Relaxed surfaces of Sc6Nb3C8 (P-31m)

Miller indices refer to the conventional cell with roughly a = 5.6 Å, c = 7.8 Å. A slab's termination, or an adsorbate's site, needn't be the most stable one. Unless it was free, the lattice is the bulk crystal's, which may come from another functional.

A (2-1-11) slab (32 C, 12 Nb and 24 Sc atoms, net moment 1 μB), relaxed in r2SCAN with the first 26 atoms held:
68
Lattice="9.6856 0 0 4.8428 8.5274 0 0 0 25.4657" pbc="T T F"
C 3.236 4.375 10.946
C 6.45 4.375 10.946
C 9.686 4.379 10.934
Nb 4.843 2.889 11.412
Nb 8.071 2.889 11.412
Nb 11.3 2.889 11.412
C 3.236 1.402 11.878
C 6.45 1.402 11.878
C 9.686 1.398 11.89
Sc 6.546 8.336 12.262
Sc 12.826 8.336 12.262
Sc 9.686 8.285 12.407
C 8.071 6.694 12.733
C 11.3 6.694 12.733
Sc 9.686 5.102 13.059
Sc 3.14 5.052 13.204
Sc 6.546 5.052 13.204
C 4.843 3.463 13.575
C 8.079 3.458 13.588
C 11.292 3.458 13.588
Nb 3.229 1.972 14.054
Nb 6.457 1.972 14.054
Nb 9.686 1.972 14.054
C 1.607 0.485 14.52
C 4.843 0.481 14.532
C 8.079 0.485 14.52
Sc 9.686 6.617 7.909
Sc 6.468 6.648 7.964
Sc 12.903 6.648 7.964
C 8.066 5.228 8.257
C 11.306 5.228 8.257
C 4.843 5.262 8.295
Nb 3.221 3.791 8.97
Nb 6.464 3.791 8.97
Nb 9.686 3.791 8.968
C 4.843 2.384 9.242
C 1.619 2.386 9.253
C 8.067 2.386 9.253
Sc 3.244 0.719 9.685
Sc 6.442 0.719 9.685
Sc 9.686 0.713 9.712
C 9.686 7.66 9.772
C 6.442 7.654 9.904
C 12.929 7.654 9.904
Sc 4.843 6.064 10.454
Sc 8.069 6.104 10.537
Sc 11.302 6.104 10.537
Sc 8.069 7.284 14.928
Sc 11.302 7.284 14.928
Sc 4.843 7.324 15.011
C 6.442 5.734 15.562
C 12.929 5.734 15.562
C 9.686 5.728 15.694
Sc 4.843 4.148 15.754
Sc 8.087 4.141 15.781
Sc 11.284 4.141 15.781
C 3.224 2.474 16.212
C 6.462 2.474 16.212
C 9.686 2.477 16.224
Nb 1.621 1.069 16.496
Nb 4.843 1.069 16.498
Nb 8.064 1.069 16.496
C 4.843 8.125 17.171
C 8.066 8.16 17.208
C 11.305 8.16 17.208
Sc 6.468 6.739 17.502
Sc 12.903 6.739 17.502
Sc 9.686 6.771 17.556

A (2-1-11) slab (32 C, 12 Nb and 24 Sc atoms, net moment 0.8 μB), relaxed in r2SCAN with the first 28 atoms held:
68
Lattice="9.6856 0 0 4.8428 8.5274 0 0 0 25.1398" pbc="T T F"
Sc 7.983 5.969 10.562
Sc 11.388 5.969 10.562
C 3.236 4.375 10.946
C 6.45 4.375 10.946
C 9.686 4.379 10.934
Nb 4.843 2.889 11.412
Nb 8.071 2.889 11.412
Nb 11.3 2.889 11.412
C 3.236 1.402 11.878
C 6.45 1.402 11.878
C 9.686 1.398 11.89
Sc 6.546 8.336 12.262
Sc 12.826 8.336 12.262
Sc 9.686 8.285 12.407
C 8.071 6.694 12.733
C 11.3 6.694 12.733
Sc 9.686 5.102 13.059
Sc 3.14 5.052 13.204
Sc 6.546 5.052 13.204
C 4.843 3.463 13.575
C 8.079 3.458 13.588
C 11.292 3.458 13.588
Nb 3.229 1.972 14.054
Nb 6.457 1.972 14.054
Nb 9.686 1.972 14.054
C 1.607 0.485 14.52
C 4.843 0.481 14.532
C 8.079 0.485 14.52
Sc 9.686 6.037 7.183
C 9.054 8.228 7.582
C 10.317 8.228 7.582
Sc 6.617 6.754 7.96
Sc 12.755 6.754 7.96
C 8.087 5.174 8.228
C 11.284 5.174 8.228
C 4.843 5.341 8.288
Nb 3.258 3.831 8.95
Nb 6.428 3.831 8.95
Nb 9.686 3.741 9.001
C 1.627 2.353 9.239
C 4.843 2.426 9.246
C 8.059 2.353 9.239
Sc 3.181 0.803 9.58
Sc 6.505 0.803 9.58
Sc 9.686 0.716 9.743
C 6.527 7.642 9.918
C 12.844 7.642 9.918
Sc 4.843 6.096 10.45
Sc 7.997 7.376 14.901
Sc 11.375 7.376 14.901
Sc 4.843 7.319 14.991
C 6.509 5.741 15.588
C 12.863 5.741 15.588
Sc 4.843 4.134 15.746
Sc 8.008 4.048 15.823
Sc 11.363 4.048 15.823
C 3.219 2.491 16.227
C 6.466 2.491 16.227
C 9.686 2.504 16.239
Nb 1.601 1.052 16.501
Nb 4.843 1.068 16.488
Nb 8.085 1.052 16.501
C 4.843 8.116 17.164
C 8.095 8.151 17.193
C 11.276 8.151 17.193
Sc 6.499 6.718 17.524
Sc 12.872 6.718 17.524
Sc 9.686 6.879 17.756

A (2-1-12) slab (40 C, 15 Nb and 30 Sc atoms, net moment 4 μB), relaxed in r2SCAN:
85
Lattice="9.6856 0 0 0 9.8066 0 0 0 24.3171" pbc="T T F"
Sc 0 3.421 7.301
C 4.843 1.629 7.543
C 1.648 5.022 7.534
C 8.038 5.022 7.534
C 1.59 1.645 7.569
C 8.095 1.645 7.569
Sc 3.108 3.29 7.595
Sc 6.578 3.29 7.595
Sc 0 6.683 7.59
Sc 3.125 6.79 7.591
Sc 6.561 6.79 7.591
C 4.843 8.372 7.642
C 1.624 8.402 7.675
C 8.062 8.402 7.675
Nb 3.229 0.129 7.754
Nb 6.457 0.129 7.754
Nb 0 0.178 7.779
C 0 0.118 9.817
C 3.241 0.097 9.819
C 6.445 0.097 9.819
Sc 4.843 1.85 9.789
C 3.227 3.442 9.844
C 6.459 3.442 9.844
Sc 1.689 5.13 9.801
Sc 7.996 5.13 9.801
Sc 1.703 1.762 9.912
Sc 7.982 1.762 9.912
C 0 6.769 9.909
C 3.229 6.771 9.888
C 6.457 6.771 9.888
Nb 1.609 8.287 9.893
Nb 4.843 8.295 9.897
Nb 8.076 8.287 9.893
Sc 4.843 5.053 9.957
Sc 0 0.212 12.054
Sc 3.138 3.559 12.134
Sc 6.548 3.559 12.134
C 1.607 8.294 12.112
C 4.843 8.303 12.1
C 8.079 8.294 12.112
Sc 3.138 0.111 12.183
Sc 6.548 0.111 12.183
C 1.616 1.835 12.159
C 8.07 1.835 12.159
C 1.607 5.182 12.205
C 4.843 5.174 12.217
C 8.079 5.182 12.205
Nb 0 6.738 12.159
Nb 3.221 6.738 12.159
Nb 6.464 6.738 12.159
Sc 0 3.457 12.263
Sc 1.703 1.908 14.405
Sc 7.982 1.908 14.405
Nb 1.609 5.189 14.424
Nb 4.843 5.181 14.42
Nb 8.076 5.189 14.424
C 0 6.707 14.408
C 3.229 6.705 14.429
C 6.457 6.705 14.429
Sc 4.843 8.423 14.36
C 3.227 0.227 14.473
C 6.459 0.227 14.473
Sc 4.843 1.82 14.528
C 0 3.552 14.501
C 3.241 3.573 14.498
C 6.445 3.573 14.498
Sc 1.689 8.346 14.516
Sc 7.996 8.346 14.516
Nb 0 3.492 16.538
Nb 3.229 3.54 16.563
Nb 6.457 3.54 16.563
C 1.624 5.074 16.642
C 8.062 5.074 16.642
Sc 3.108 0.38 16.722
Sc 6.578 0.38 16.722
C 1.59 2.024 16.748
C 8.095 2.024 16.748
C 4.843 5.105 16.675
Sc 3.125 6.686 16.726
Sc 6.561 6.686 16.726
Sc 0 6.793 16.727
C 4.843 2.041 16.774
C 1.648 8.454 16.783
C 8.038 8.454 16.783
Sc 0 0.248 17.016
